Relaxed structures: CuVSSe

In CuVSSe, every S atom was replaced by O or Te. Each began in the structure of CuVSSe, and the atoms and the lattice relaxed within its symmetry.

CuVSSe (Pmm2), spin-polarized, relaxed in PBEsol (VASP):
{"group": "Pmm2", "cell": {"a": 3.848, "b": 3.857, "c": 5.24}, "sites": [["Cu", "1a", 0, 0, 0.3194], ["S", "1c", 0.5, 0, 0.1039], ["Se", "1b", 0, 0.5, 0.5965], ["V", "1d", 0.5, 0.5, 0.8729]]}
